Relaxed structures from a DFT study of the Σ41 (540)[001] symmetric tilt grain boundary in fcc Al

They can include metastable forms and reference structures, such as a clean host or a free molecule. Learned potentials proposed many of the starting structures, and made any amorphous part.

One form of the boundary (Al88), relaxed in r2SCAN:
88
Lattice="3.9947 0 0 1.9973 12.7891 0 0 0 28.0355" pbc="T T T"
Al 2.996 2.153 0.294
Al 2.996 4.978 0.567
Al 2.996 7.812 0.748
Al 2.996 10.636 1.021
Al 0.999 0.62 1.496
Al 0.999 3.405 1.864
Al 0.999 6.221 2.058
Al 4.993 9.069 2.252
Al 4.993 11.892 2.687
Al 2.996 1.858 3.15
Al 2.996 4.633 3.39
Al 2.996 7.474 3.524
Al 2.996 10.345 3.774
Al 0.999 0.331 4.396
Al 0.999 3.062 4.759
Al 0.999 5.892 4.858
Al 4.993 8.754 4.976
Al 4.993 11.626 5.555
Al 2.996 1.487 6.175
Al 2.996 4.344 6.245
Al 2.996 7.187 6.281
Al 2.996 10.031 6.397
Al 0.999 2.83 7.666
Al 0.999 5.729 7.666
Al 4.993 8.575 7.666
Al 2.996 12.633 7.666
Al 2.996 10.031 8.936
Al 2.996 4.344 9.088
Al 2.996 7.187 9.052
Al 2.996 1.487 9.158
Al 4.993 11.626 9.778
Al 4.993 8.754 10.357
Al 0.999 5.892 10.475
Al 0.999 3.062 10.574
Al 0.999 0.331 10.937
Al 2.996 10.345 11.558
Al 2.996 7.474 11.808
Al 2.996 4.633 11.942
Al 2.996 1.858 12.183
Al 4.993 11.892 12.646
Al 4.993 9.069 13.081
Al 0.999 6.221 13.274
Al 0.999 3.405 13.468
Al 0.999 0.62 13.836
Al 2.996 10.636 14.312
Al 2.996 7.812 14.584
Al 2.996 4.978 14.766
Al 2.996 2.153 15.038
Al 4.993 12.17 15.514
Al 4.993 9.385 15.882
Al 4.993 6.568 16.076
Al 0.999 3.72 16.269
Al 0.999 0.897 16.704
Al 2.996 10.931 17.167
Al 2.996 8.156 17.408
Al 2.996 5.316 17.542
Al 2.996 2.444 17.792
Al 4.993 12.458 18.413
Al 4.993 9.727 18.776
Al 4.993 6.897 18.875
Al 0.999 4.035 18.993
Al 0.999 1.163 19.572
Al 2.996 11.302 20.193
Al 2.996 5.603 20.299
Al 2.996 8.445 20.262
Al 2.996 2.758 20.414
Al 2.996 0.156 21.684
Al 0.999 4.214 21.684
Al 4.993 7.06 21.684
Al 4.993 9.959 21.684
Al 2.996 2.758 22.954
Al 2.996 5.603 23.069
Al 2.996 8.445 23.106
Al 2.996 11.302 23.175
Al 0.999 1.163 23.796
Al 0.999 4.035 24.374
Al 4.993 6.897 24.493
Al 4.993 9.727 24.592
Al 4.993 12.458 24.955
Al 2.996 2.444 25.576
Al 2.996 5.316 25.826
Al 2.996 8.156 25.96
Al 2.996 10.931 26.2
Al 0.999 0.897 26.664
Al 0.999 3.72 27.099
Al 4.993 6.568 27.292
Al 4.993 9.385 27.486
Al 4.993 12.17 27.854

One form of the boundary (Al182), relaxed in r2SCAN:
182
Lattice="7.9893 0 0 -1.9973 12.7891 0 0 0 28.9711" pbc="T T T"
Al 0.033 10.89 0.244
Al 3.962 10.892 0.242
Al 2.001 0.901 0.378
Al 5.99 0.908 0.374
Al 1.999 3.722 0.486
Al 5.992 3.766 0.504
Al 1.997 6.563 0.66
Al 5.992 6.65 1.005
Al 5.991 9.395 1.522
Al 1.999 9.182 1.709
Al -0.004 2.225 1.822
Al 4 2.212 1.822
Al 1.999 12.124 1.787
Al 5.992 12.167 1.771
Al 0.018 5.099 1.916
Al 3.978 5.097 1.919
Al 1.998 0.744 3.215
Al 5.992 0.753 3.215
Al 1.999 3.609 3.215
Al 5.991 3.648 3.215
Al 1.997 6.638 3.215
Al -0.487 7.731 3.215
Al 4.485 7.729 3.215
Al -0.011 10.611 3.215
Al 4.007 10.614 3.215
Al 0.018 5.099 4.514
Al 3.978 5.097 4.511
Al -0.004 2.225 4.607
Al 4 2.212 4.608
Al 1.999 12.124 4.642
Al 1.999 9.182 4.72
Al 5.992 12.167 4.658
Al 5.991 9.395 4.907
Al 5.992 6.65 5.424
Al 1.997 6.563 5.769
Al 1.999 3.722 5.944
Al 5.992 3.766 5.926
Al 2.001 0.901 6.052
Al 5.99 0.908 6.055
Al 0.033 10.89 6.185
Al 3.962 10.892 6.187
Al -0.018 8.166 6.6
Al 4.013 8.165 6.602
Al -0.018 5.318 7.178
Al 4.015 5.317 7.164
Al -0.004 2.463 7.398
Al 4 2.463 7.401
Al 1.997 12.449 7.565
Al 5.993 12.454 7.56
Al 1.997 9.679 7.83
Al 5.992 9.711 7.838
Al 5.993 6.903 8.247
Al 1.995 6.895 8.375
Al 1.996 4.033 8.679
Al 5.994 4.031 8.68
Al 1.999 1.223 8.909
Al 5.992 1.221 8.912
Al 0.002 11.241 9.127
Al 3.993 11.24 9.13
Al -0.012 8.46 9.445
Al 4.006 8.456 9.448
Al -0.006 5.607 9.897
Al 4.003 5.604 9.856
Al 0.001 2.777 10.214
Al 3.994 2.784 10.223
Al 0 0 10.457
Al 3.995 0 10.457
Al 1.998 10.005 10.692
Al 5.991 10.012 10.701
Al 5.998 7.182 11.018
Al 1.989 7.185 11.059
Al 1.986 4.333 11.467
Al 6.004 4.329 11.469
Al 1.999 1.549 11.785
Al 5.99 1.548 11.787
Al 0 11.568 12.002
Al 3.993 11.566 12.006
Al -0.002 8.758 12.235
Al 3.996 8.757 12.236
Al 3.997 5.894 12.54
Al -0.001 5.886 12.667
Al 0 3.079 13.077
Al 3.995 3.11 13.085
Al 3.995 0.34 13.349
Al -0.001 0.336 13.355
Al 1.992 10.326 13.513
Al 5.996 10.326 13.516
Al 6.01 7.471 13.737
Al 1.977 7.472 13.751
Al 1.979 4.624 14.312
Al 6.01 4.623 14.315
Al 2.03 1.897 14.727
Al 5.959 1.899 14.729
Al 0.002 11.881 14.86
Al 3.991 11.889 14.863
Al 0 9.023 14.989
Al 3.993 9.067 14.971
Al 3.995 6.226 15.145
Al 0 6.139 15.491
Al 0.001 3.394 16.008
Al 3.993 3.607 16.194
Al 0 0.623 16.257
Al 3.993 0.665 16.273
Al 1.992 10.577 16.307
Al 5.996 10.564 16.308
Al 2.014 7.692 16.404
Al 5.974 7.69 16.401
Al 1.985 2.175 17.7
Al 6.003 2.178 17.7
Al 1.507 5.06 17.7
Al 6.479 5.058 17.7
Al 3.995 6.151 17.7
Al 0.001 9.141 17.7
Al 3.993 9.181 17.7
Al 0 12.036 17.7
Al 3.994 12.045 17.7
Al 2.014 7.692 18.996
Al 5.974 7.69 18.999
Al 0 0.623 19.143
Al 3.993 0.665 19.128
Al 1.992 10.577 19.093
Al 5.996 10.564 19.092
Al 3.993 3.607 19.206
Al 0.001 3.394 19.392
Al 0 6.139 19.909
Al 3.995 6.226 20.255
Al 0 9.023 20.411
Al 3.993 9.067 20.429
Al 0.002 11.881 20.541
Al 3.991 11.889 20.537
Al 2.03 1.897 20.673
Al 5.959 1.899 20.671
Al 1.979 4.624 21.088
Al 6.01 4.623 21.085
Al 1.977 7.472 21.649
Al 6.01 7.471 21.663
Al 1.992 10.326 21.887
Al 5.996 10.326 21.884
Al -0.001 0.336 22.045
Al 3.995 0.34 22.051
Al 0 3.079 22.324
Al 3.995 3.11 22.316
Al -0.001 5.886 22.733
Al 3.997 5.894 22.86
Al -0.002 8.758 23.165
Al 3.996 8.757 23.164
Al 0 11.568 23.398
Al 3.993 11.566 23.395
Al 1.999 1.549 23.615
Al 5.99 1.548 23.613
Al 1.986 4.333 23.934
Al 6.004 4.329 23.931
Al 1.989 7.185 24.342
Al 5.998 7.182 24.383
Al 1.998 10.005 24.708
Al 5.991 10.012 24.7
Al 0 0 24.943
Al 3.995 0 24.943
Al 0.001 2.777 25.186
Al 3.994 2.784 25.177
Al -0.006 5.607 25.503
Al 4.003 5.604 25.544
Al -0.012 8.46 25.955
Al 4.006 8.456 25.952
Al 0.002 11.241 26.273
Al 3.993 11.24 26.271
Al 1.999 1.223 26.491
Al 5.992 1.221 26.488
Al 1.996 4.033 26.722
Al 5.994 4.031 26.721
Al 1.995 6.895 27.026
Al 5.993 6.903 27.153
Al 1.997 9.679 27.57
Al 5.992 9.711 27.562
Al 1.997 12.449 27.835
Al 5.993 12.454 27.841
Al -0.004 2.463 28.002
Al 4 2.463 27.999
Al -0.018 5.318 28.222
Al 4.015 5.317 28.237
Al -0.018 8.166 28.801
Al 4.013 8.165 28.798

One form of the boundary (Al176), relaxed in r2SCAN:
176
Lattice="7.9893 0 0 -1.9973 12.7891 0 0 0 28.067" pbc="T T T"
Al 2.994 0.55 0.386
Al 6.993 0.552 0.37
Al 2.988 3.332 0.72
Al 6.999 3.333 0.726
Al 2.995 6.147 0.892
Al 6.991 6.148 0.894
Al -0.998 8.984 1.07
Al 2.994 8.985 1.064
Al -1.002 11.826 1.518
Al 2.995 11.809 1.544
Al 4.993 1.788 2.01
Al 0.998 1.749 2.057
Al 1.001 4.571 2.244
Al 4.991 4.582 2.237
Al 0.995 7.405 2.353
Al 4.995 7.409 2.352
Al 0.993 10.266 2.553
Al 4.996 10.268 2.557
Al 3.144 0.186 3.372
Al 6.847 0.19 3.356
Al 3.025 3.023 3.609
Al 6.961 3.023 3.61
Al 2.998 5.878 3.704
Al 6.987 5.868 3.705
Al -1.001 8.728 3.792
Al 2.995 8.74 3.777
Al -1.003 11.633 4.334
Al 0.998 1.574 4.909
Al 4.999 1.462 5.102
Al 0.998 4.378 5.098
Al 4.995 4.353 5.107
Al 0.997 7.227 5.121
Al 4.993 7.22 5.123
Al 1.02 10.087 5.147
Al 4.965 10.085 5.152
Al 2.99 11.648 6.125
Al 2.975 2.884 6.543
Al 7.011 2.887 6.545
Al 2.994 5.79 6.516
Al 6.99 5.805 6.515
Al -1.001 8.692 6.482
Al 2.994 8.655 6.478
Al 5.396 12.772 6.542
Al 0.589 12.77 6.551
Al 1.016 10.165 7.737
Al 4.972 10.163 7.74
Al 4.996 4.422 7.945
Al 0.996 7.297 7.886
Al 4.993 7.288 7.886
Al 4.991 1.509 8.028
Al 0.995 4.447 7.956
Al 0.996 1.653 8.18
Al -1.001 11.702 8.684
Al 2.994 11.671 8.849
Al 2.997 8.828 9.195
Al -1.002 8.86 9.185
Al 2.997 5.994 9.322
Al 6.988 5.997 9.325
Al 3.02 3.169 9.457
Al 6.965 3.171 9.461
Al 2.989 0.425 9.85
Al 6.996 0.425 9.852
Al 0.997 10.415 10.414
Al 4.992 10.421 10.422
Al 0.994 7.569 10.654
Al 4.995 7.57 10.654
Al 0.999 4.736 10.8
Al 4.992 4.74 10.806
Al 4.99 1.94 11.069
Al 1.001 1.955 11.075
Al -0.994 11.963 11.537
Al 2.99 11.962 11.604
Al -0.999 9.144 11.94
Al 2.995 9.141 11.94
Al 2.994 6.314 12.126
Al 6.992 6.315 12.127
Al 2.996 3.498 12.325
Al 6.99 3.498 12.325
Al 2.987 0.7 12.733
Al 7 0.698 12.71
Al 0.995 10.704 13.191
Al 4.996 10.707 13.193
Al 0.998 7.896 13.444
Al 4.994 7.892 13.441
Al 0.998 5.069 13.612
Al 4.994 5.067 13.612
Al 0.992 2.242 13.884
Al 5 2.232 13.872
Al -1.001 12.237 14.404
Al 2.998 12.239 14.419
Al -1.007 9.457 14.759
Al 3.004 9.457 14.753
Al -0.999 6.641 14.928
Al 2.997 6.642 14.925
Al 2.998 3.804 15.098
Al 6.99 3.806 15.104
Al 2.997 0.981 15.578
Al 6.994 0.963 15.552
Al 0.999 11.002 16.043
Al 4.994 11.04 16.09
Al 1.001 8.207 16.271
Al 4.991 8.218 16.277
Al 0.997 5.38 16.386
Al 4.997 5.384 16.386
Al 0.996 2.521 16.59
Al 4.999 2.523 16.587
Al -0.855 12.599 17.389
Al 2.848 12.603 17.406
Al -0.969 9.766 17.643
Al 2.967 9.766 17.642
Al -0.995 6.922 17.739
Al 2.994 6.911 17.737
Al 2.997 4.05 17.811
Al 6.993 4.062 17.825
Al 6.995 1.157 18.368
Al 4.994 11.215 18.942
Al 0.997 8.436 19.141
Al 4.994 8.411 19.131
Al 0.993 11.327 19.136
Al 1.027 2.704 19.185
Al 4.972 2.703 19.181
Al 0.999 5.57 19.156
Al 4.995 5.562 19.155
Al 3.002 1.142 20.158
Al 2.998 4.134 20.511
Al 6.993 4.097 20.515
Al -0.998 6.984 20.549
Al 2.998 6.999 20.549
Al 0.596 0.017 20.576
Al 5.403 0.019 20.585
Al -1.019 9.902 20.578
Al 3.017 9.905 20.576
Al 1.02 2.626 21.774
Al 4.976 2.624 21.77
Al 0.999 5.501 21.92
Al 4.996 5.492 21.92
Al 4.997 8.343 21.989
Al 0.996 8.367 21.979
Al 1.001 11.28 22.062
Al 4.996 11.136 22.213
Al 6.993 1.087 22.718
Al 2.998 1.118 22.883
Al 6.994 3.929 23.219
Al 2.995 3.961 23.228
Al -0.996 6.792 23.359
Al 2.995 6.795 23.356
Al -0.973 9.618 23.495
Al 2.972 9.621 23.49
Al -1.004 12.364 23.885
Al 3.003 12.364 23.883
Al 4.995 2.375 24.448
Al 1 2.368 24.455
Al 0.997 5.219 24.688
Al 4.998 5.221 24.687
Al 1 8.049 24.84
Al 4.993 8.053 24.834
Al 1.002 10.85 25.102
Al 4.991 10.834 25.108
Al 3.002 0.827 25.637
Al 6.986 0.826 25.57
Al 2.997 3.648 25.974
Al 6.991 3.645 25.974
Al -1 6.474 26.161
Al 2.998 6.475 26.159
Al -0.998 9.291 26.358
Al 2.996 9.291 26.359
Al -1.008 12.092 26.744
Al 3.005 12.089 26.767
Al 0.996 2.083 27.227
Al 4.997 2.085 27.225
Al 0.998 4.897 27.474
Al 4.994 4.893 27.478
Al 0.998 7.722 27.645
Al 4.994 7.72 27.645
Al 5 10.548 27.917
Al 0.992 10.557 27.906

One form of the boundary (Al88), relaxed in r2SCAN:
88
Lattice="3.9947 0 0 1.9973 12.7891 0 0 0 28.0356" pbc="T T T"
Al 2.996 0.331 0.263
Al 2.996 3.062 0.627
Al 2.996 5.892 0.726
Al 2.996 8.754 0.844
Al 2.996 11.626 1.423
Al 0.999 1.487 2.043
Al 0.999 4.344 2.113
Al 4.993 7.187 2.149
Al 4.993 10.031 2.265
Al 2.996 2.83 3.534
Al 2.996 5.729 3.534
Al 2.996 8.575 3.534
Al 4.993 12.633 3.534
Al 4.993 10.031 4.804
Al 4.993 7.187 4.92
Al 0.999 1.487 5.025
Al 0.999 4.344 4.956
Al 2.996 11.626 5.646
Al 2.996 8.754 6.225
Al 2.996 5.892 6.343
Al 2.996 3.062 6.442
Al 2.996 0.331 6.805
Al 4.993 10.345 7.426
Al 4.993 7.474 7.676
Al 0.999 4.633 7.81
Al 0.999 1.858 8.051
Al 2.996 11.892 8.514
Al 2.996 9.069 8.949
Al 2.996 6.221 9.142
Al 2.996 3.405 9.336
Al 2.996 0.62 9.704
Al 4.993 10.636 10.18
Al 4.993 7.811 10.452
Al 0.999 4.978 10.634
Al 0.999 2.153 10.906
Al 2.996 12.169 11.382
Al 2.996 9.385 11.75
Al 2.996 6.568 11.944
Al 2.996 3.72 12.137
Al 2.996 0.897 12.572
Al 4.993 10.931 13.035
Al 4.993 8.156 13.276
Al 0.999 5.316 13.41
Al 0.999 2.444 13.66
Al 2.996 12.458 14.281
Al 2.996 9.727 14.644
Al 2.996 6.897 14.743
Al 2.996 4.035 14.861
Al 2.996 1.163 15.44
Al 4.993 8.445 16.13
Al 4.993 11.302 16.061
Al 0.999 5.603 16.166
Al 0.999 2.758 16.282
Al 0.999 0.156 17.552
Al 2.996 4.214 17.552
Al 2.996 7.06 17.552
Al 2.996 9.959 17.552
Al 0.999 2.758 18.822
Al 0.999 5.603 18.937
Al 4.993 8.445 18.974
Al 4.993 11.302 19.043
Al 2.996 1.163 19.664
Al 2.996 4.035 20.242
Al 2.996 6.897 20.361
Al 2.996 9.727 20.46
Al 2.996 12.458 20.823
Al 0.999 2.444 21.444
Al 0.999 5.316 21.694
Al 4.993 8.156 21.828
Al 4.993 10.931 22.068
Al 2.996 0.897 22.532
Al 2.996 3.72 22.967
Al 2.996 6.568 23.16
Al 2.996 9.385 23.354
Al 2.996 12.169 23.722
Al 0.999 2.153 24.198
Al 0.999 4.978 24.47
Al 4.993 7.811 24.652
Al 4.993 10.636 24.924
Al 2.996 0.62 25.4
Al 2.996 3.405 25.768
Al 2.996 6.221 25.962
Al 2.996 9.069 26.155
Al 2.996 11.892 26.59
Al 0.999 1.858 27.053
Al 0.999 4.633 27.294
Al 4.993 7.474 27.428
Al 4.993 10.345 27.677

One form of the boundary (Al176), relaxed in r2SCAN:
176
Lattice="7.9893 0 0 -1.9973 12.7891 0 0 0 28.067" pbc="T T T"
Al 5 10.548 0.047
Al 0.992 10.557 0.036
Al 2.994 0.55 0.583
Al 6.993 0.552 0.567
Al 2.988 3.332 0.917
Al 6.999 3.333 0.923
Al 2.995 6.147 1.089
Al 6.991 6.148 1.092
Al -0.998 8.984 1.267
Al 2.994 8.985 1.261
Al -1.002 11.826 1.715
Al 2.995 11.809 1.741
Al 4.993 1.788 2.207
Al 0.998 1.749 2.254
Al 1.001 4.571 2.441
Al 4.991 4.583 2.434
Al 0.995 7.405 2.55
Al 4.995 7.409 2.549
Al 0.993 10.266 2.75
Al 4.996 10.268 2.754
Al 3.144 0.186 3.569
Al 6.847 0.19 3.553
Al 3.025 3.023 3.806
Al 6.961 3.023 3.807
Al 2.998 5.878 3.901
Al 6.987 5.868 3.902
Al -1.001 8.728 3.989
Al 2.995 8.74 3.974
Al -1.004 11.632 4.531
Al 0.998 1.574 5.106
Al 4.999 1.462 5.299
Al 0.998 4.378 5.295
Al 4.995 4.353 5.304
Al 0.997 7.228 5.318
Al 4.993 7.22 5.32
Al 1.021 10.087 5.344
Al 4.965 10.086 5.349
Al 2.99 11.649 6.323
Al 2.975 2.884 6.74
Al 7.011 2.887 6.742
Al 2.994 5.79 6.713
Al 6.99 5.805 6.712
Al -1.001 8.693 6.679
Al 2.994 8.655 6.675
Al 0.588 12.77 6.748
Al 5.397 12.772 6.739
Al 1.016 10.165 7.934
Al 4.972 10.163 7.938
Al 4.996 4.422 8.142
Al 0.996 7.297 8.083
Al 4.993 7.288 8.083
Al 4.991 1.509 8.225
Al 0.995 4.446 8.153
Al 0.996 1.653 8.377
Al -1.001 11.701 8.882
Al 2.994 11.671 9.047
Al 2.996 8.828 9.392
Al -1.002 8.86 9.382
Al 2.997 5.994 9.519
Al 6.987 5.997 9.522
Al 3.02 3.168 9.654
Al 6.965 3.171 9.658
Al 2.989 0.425 10.047
Al 6.996 0.425 10.049
Al 0.997 10.415 10.612
Al 4.992 10.421 10.619
Al 0.994 7.568 10.851
Al 4.995 7.57 10.851
Al 0.999 4.736 10.997
Al 4.992 4.74 11.003
Al 4.99 1.939 11.266
Al 1.001 1.955 11.272
Al -0.994 11.963 11.734
Al 2.99 11.962 11.801
Al -0.999 9.144 12.137
Al 2.995 9.141 12.137
Al 2.994 6.314 12.323
Al 6.992 6.315 12.324
Al 2.996 3.498 12.522
Al 6.99 3.498 12.522
Al 2.987 0.7 12.931
Al 7 0.697 12.907
Al 0.995 10.704 13.388
Al 4.996 10.707 13.391
Al 0.998 7.896 13.641
Al 4.994 7.892 13.638
Al 0.998 5.069 13.809
Al 4.994 5.067 13.809
Al 0.992 2.241 14.081
Al 5 2.232 14.069
Al -1.001 12.237 14.601
Al 2.998 12.239 14.617
Al -1.007 9.457 14.957
Al 3.004 9.457 14.95
Al -0.999 6.641 15.125
Al 2.997 6.642 15.122
Al 2.998 3.804 15.295
Al 6.99 3.806 15.301
Al 6.994 0.963 15.749
Al 2.997 0.981 15.775
Al 0.999 11.002 16.24
Al 4.994 11.04 16.287
Al 1.001 8.207 16.468
Al 4.991 8.218 16.474
Al 0.997 5.38 16.583
Al 4.997 5.384 16.583
Al 0.996 2.522 16.787
Al 4.999 2.523 16.784
Al -0.855 12.599 17.586
Al 2.848 12.603 17.603
Al -0.969 9.766 17.84
Al 2.967 9.766 17.839
Al -0.995 6.921 17.936
Al 2.994 6.911 17.934
Al 2.997 4.05 18.008
Al 6.993 4.061 18.023
Al 6.995 1.157 18.564
Al 4.994 11.215 19.139
Al 0.997 8.436 19.338
Al 4.994 8.411 19.328
Al 0.993 11.327 19.333
Al 1.027 2.703 19.382
Al 4.971 2.702 19.378
Al 0.999 5.569 19.353
Al 4.995 5.561 19.352
Al 3.002 1.141 20.356
Al 2.998 4.134 20.708
Al 6.993 4.096 20.712
Al -0.998 6.984 20.746
Al 2.998 6.999 20.746
Al 0.595 0.017 20.772
Al 5.404 0.019 20.782
Al -1.019 9.902 20.775
Al 3.017 9.905 20.773
Al 1.02 2.626 21.971
Al 4.976 2.624 21.968
Al 0.998 5.501 22.117
Al 4.996 5.492 22.117
Al 4.997 8.343 22.186
Al 0.996 8.367 22.176
Al 1.001 11.28 22.258
Al 4.996 11.136 22.41
Al 6.993 1.088 22.915
Al 2.998 1.118 23.081
Al 6.994 3.929 23.416
Al 2.995 3.961 23.425
Al -0.995 6.792 23.556
Al 2.995 6.795 23.553
Al -0.973 9.618 23.692
Al 2.972 9.621 23.687
Al -1.004 12.364 24.082
Al 3.003 12.364 24.08
Al 4.995 2.375 24.645
Al 1 2.368 24.652
Al 0.997 5.219 24.885
Al 4.998 5.221 24.884
Al 1 8.049 25.037
Al 4.993 8.053 25.031
Al 1.002 10.85 25.299
Al 4.991 10.834 25.305
Al 3.002 0.827 25.835
Al 6.986 0.826 25.767
Al 2.997 3.648 26.171
Al 6.991 3.645 26.171
Al -1 6.474 26.358
Al 2.998 6.475 26.356
Al -0.998 9.291 26.555
Al 2.996 9.291 26.556
Al -1.008 12.092 26.941
Al 3.005 12.089 26.964
Al 0.996 2.083 27.424
Al 4.997 2.085 27.422
Al 0.998 4.897 27.671
Al 4.994 4.893 27.675
Al 0.998 7.722 27.842
Al 4.994 7.72 27.842

The cleaved cell (Al88), relaxed in r2SCAN:
88
Lattice="3.9947 0 0 1.9973 12.7891 0 0 0 41.0355" pbc="T T F"
Al 4.993 8.334 6.928
Al 0.999 5.589 7.245
Al 0.999 2.796 7.51
Al 0.999 0.004 7.796
Al 2.996 9.988 7.924
Al 2.996 7.132 8.417
Al 2.996 4.33 8.678
Al 2.996 1.532 8.968
Al 4.993 11.518 9.254
Al 4.993 8.739 9.627
Al 0.999 5.886 9.984
Al 0.999 3.077 10.26
Al 0.999 0.256 10.556
Al 2.996 10.265 10.837
Al 2.996 7.463 11.181
Al 2.996 4.64 11.479
Al 2.996 1.825 11.764
Al 4.993 11.813 12.097
Al 4.993 9.042 12.431
Al 0.999 6.232 12.741
Al 0.999 3.402 13.024
Al 0.999 0.577 13.358
Al 2.996 10.585 13.703
Al 2.996 7.814 14.015
Al 2.996 4.994 14.276
Al 2.996 2.15 14.567
Al 4.993 12.147 14.968
Al 4.993 9.382 15.309
Al 4.993 6.588 15.548
Al 0.999 3.737 15.769
Al 0.999 0.898 16.177
Al 2.996 10.932 16.592
Al 2.996 8.178 16.85
Al 2.996 5.343 17.016
Al 2.996 2.462 17.27
Al 4.993 12.468 17.85
Al 4.993 9.751 18.204
Al 4.993 6.935 18.33
Al 0.999 4.062 18.467
Al 0.999 1.186 19.022
Al 2.996 11.33 19.624
Al 2.996 8.489 19.698
Al 2.996 5.645 19.754
Al 2.996 2.788 19.882
Al 0.999 4.26 21.15
Al 4.993 7.115 21.142
Al 4.993 10.007 21.146
Al 2.996 0.183 21.16
Al 2.996 2.787 22.414
Al 2.996 5.651 22.525
Al 2.996 8.493 22.567
Al 2.996 11.334 22.662
Al 0.999 1.191 23.274
Al 0.999 4.071 23.823
Al 4.993 6.941 23.95
Al 4.993 9.76 24.067
Al 4.993 12.477 24.436
Al 2.996 2.468 25.023
Al 2.996 5.355 25.264
Al 2.996 8.191 25.417
Al 2.996 10.944 25.676
Al 0.999 0.907 26.113
Al 0.999 3.746 26.513
Al 4.993 6.602 26.723
Al 4.993 9.397 26.965
Al 4.993 12.148 27.327
Al 2.996 2.153 27.74
Al 2.996 4.998 28.021
Al 2.996 7.828 28.27
Al 2.996 10.619 28.592
Al 0.999 0.596 28.964
Al 0.999 3.413 29.3
Al 0.999 6.238 29.548
Al 4.993 9.051 29.84
Al 4.993 11.841 30.204
Al 2.996 1.841 30.51
Al 2.996 4.669 30.783
Al 2.996 7.48 31.044
Al 2.996 10.317 31.408
Al 0.999 0.31 31.796
Al 0.999 3.121 32.085
Al 0.999 5.925 32.351
Al 4.993 8.724 32.613
Al 4.993 11.564 33.116
Al 2.996 1.595 33.255
Al 2.996 4.395 33.532
Al 2.996 7.181 33.786
Al 2.996 9.917 34.108

The cleaved cell (Al88), relaxed in r2SCAN:
88
Lattice="3.9947 0 0 1.9973 12.7891 0 0 0 41.0355" pbc="T T F"
Al 0.999 2.741 6.648
Al 0.999 0.003 6.984
Al 2.996 10.025 7.263
Al 2.996 7.239 7.532
Al 2.996 4.416 7.626
Al 2.996 1.549 8.143
Al 4.993 11.541 8.442
Al 4.993 8.761 8.718
Al 0.999 5.952 8.957
Al 0.999 3.161 9.329
Al 0.999 0.3 9.734
Al 2.996 10.298 10.032
Al 2.996 7.493 10.287
Al 2.996 4.689 10.521
Al 2.996 1.869 10.891
Al 4.993 11.841 11.254
Al 4.993 9.057 11.537
Al 0.999 6.256 11.794
Al 0.999 3.449 12.089
Al 0.999 0.614 12.492
Al 2.996 10.609 12.848
Al 2.996 7.829 13.104
Al 2.996 5.016 13.335
Al 2.996 2.176 13.668
Al 4.993 12.159 14.118
Al 4.993 9.402 14.443
Al 4.993 6.611 14.638
Al 0.999 3.757 14.856
Al 0.999 0.913 15.306
Al 2.996 10.945 15.74
Al 2.996 8.184 15.96
Al 2.996 5.353 16.097
Al 2.996 2.476 16.37
Al 4.993 12.474 16.983
Al 4.993 9.753 17.329
Al 4.993 6.931 17.428
Al 0.999 4.072 17.556
Al 0.999 1.188 18.141
Al 2.996 8.478 18.814
Al 2.996 11.327 18.751
Al 2.996 5.641 18.85
Al 2.996 2.794 18.98
Al 0.999 4.256 20.244
Al 2.996 0.169 20.267
Al 4.993 7.102 20.251
Al 4.993 9.986 20.255
Al 2.996 2.775 21.516
Al 2.996 5.632 21.633
Al 2.996 8.47 21.684
Al 2.996 11.311 21.772
Al 0.999 1.176 22.367
Al 0.999 4.05 22.927
Al 4.993 6.914 23.062
Al 4.993 9.736 23.177
Al 4.993 12.457 23.52
Al 2.996 2.443 24.122
Al 2.996 5.326 24.381
Al 2.996 8.165 24.536
Al 2.996 10.927 24.775
Al 0.999 0.881 25.206
Al 0.999 3.72 25.626
Al 4.993 6.573 25.843
Al 4.993 9.376 26.069
Al 4.993 12.138 26.422
Al 2.996 2.135 26.839
Al 2.996 4.98 27.138
Al 2.996 7.805 27.374
Al 2.996 10.598 27.687
Al 0.999 0.572 28.054
Al 0.999 3.394 28.398
Al 0.999 6.213 28.647
Al 4.993 9.046 28.925
Al 4.993 11.82 29.284
Al 2.996 1.831 29.604
Al 2.996 4.623 29.923
Al 2.996 7.464 30.163
Al 2.996 10.308 30.527
Al 0.999 0.281 30.873
Al 0.999 3.064 31.194
Al 0.999 5.865 31.405
Al 4.993 8.756 31.684
Al 4.993 11.564 32.184
Al 2.996 1.54 32.345
Al 2.996 4.271 32.798
Al 2.996 7.138 32.901
Al 2.996 9.933 33.355
Al 0.999 5.637 34.114
Al 4.993 8.348 34.388
